Relaxed surfaces of HfNi2Al5 (I4/mmm)

Miller indices refer to the conventional cell with roughly a = 4.0 Å, c = 14.4 Å. A slab's termination, or an adsorbate's site, needn't be the most stable one. Unless it was free, the lattice is the bulk crystal's, which may come from another functional.

A (001) slab with Al8 beyond the crystal's formula (Al18Hf2Ni4), relaxed in r2SCAN:
24
Lattice="5.629 0 0 0 5.629 0 0 0 25.1665" pbc="T T F"
Al 3.834 1.019 7.735
Al 1.019 1.795 7.735
Al 4.61 3.834 7.735
Al 1.795 4.61 7.735
Ni 0 0 8.865
Ni 2.814 2.814 8.865
Al 1.44 1.374 10.401
Al 4.255 1.44 10.401
Al 1.374 4.189 10.401
Al 4.189 4.255 10.401
Al 0 0 12.583
Hf 2.814 0 12.583
Hf 0 2.814 12.583
Al 2.814 2.814 12.583
Al 1.374 1.44 14.766
Al 4.189 1.374 14.766
Al 4.255 4.189 14.766
Al 1.44 4.255 14.766
Ni 0 0 16.301
Ni 2.814 2.814 16.301
Al 1.795 1.019 17.432
Al 4.61 1.795 17.432
Al 1.019 3.834 17.432
Al 3.834 4.61 17.432

A (001) slab with Al8Ni2 beyond the crystal's formula (Al18Hf2Ni6), relaxed in r2SCAN:
26
Lattice="3.9803 0 0 0 7.9606 0 0 0 25.1665" pbc="T T F"
Al 0 1.99 7.472
Al 1.99 4.042 7.606
Al 1.99 7.898 7.606
Al 0 5.97 7.732
Ni 0 0.071 8.862
Ni 0 3.909 8.862
Ni 1.99 1.99 9.087
Al 1.99 4.042 10.438
Al 0 5.97 10.427
Al 1.99 7.899 10.438
Al 0 1.99 10.481
Hf 1.99 1.99 12.583
Al 0 3.997 12.583
Hf 1.99 5.97 12.583
Al 0 7.944 12.583
Al 0 1.99 14.686
Al 1.99 4.042 14.729
Al 0 5.97 14.739
Al 1.99 7.899 14.729
Ni 1.99 1.99 16.08
Ni 0 0.071 16.305
Ni 0 3.909 16.305
Al 0 5.97 17.435
Al 1.99 4.042 17.56
Al 1.99 7.898 17.56
Al 0 1.99 17.695

A (001) slab with Al5Hf beyond the crystal's formula (Al10Hf2Ni2), relaxed in r2SCAN:
14
Lattice="3.9803 0 0 0 3.9803 0 0 0 26.4608" pbc="T T F"
Al 1.99 0 7.546
Al 0 1.99 7.546
Hf 0 0 9.635
Al 1.99 1.99 9.648
Al 1.99 0 11.753
Al 0 1.99 11.753
Ni 0 0 13.086
Ni 1.99 1.99 13.375
Al 1.99 0 14.708
Al 0 1.99 14.708
Al 0 0 16.813
Hf 1.99 1.99 16.826
Al 1.99 0 18.914
Al 0 1.99 18.914

A (001) slab with Al9Hf beyond the crystal's formula (Al14Hf2Ni2), relaxed in r2SCAN:
18
Lattice="3.9803 0 0 0 3.9803 0 0 0 29.699" pbc="T T F"
Al 0 0 7.042
Al 1.99 1.99 7.076
Al 1.99 0 9.133
Al 0 1.99 9.133
Al 0 0 11.258
Hf 1.99 1.99 11.269
Al 1.99 0 13.381
Al 0 1.99 13.381
Ni 1.99 1.99 14.711
Ni 0 0 14.988
Al 1.99 0 16.318
Al 0 1.99 16.318
Hf 0 0 18.43
Al 1.99 1.99 18.441
Al 1.99 0 20.566
Al 0 1.99 20.566
Al 0 0 22.623
Al 1.99 1.99 22.657
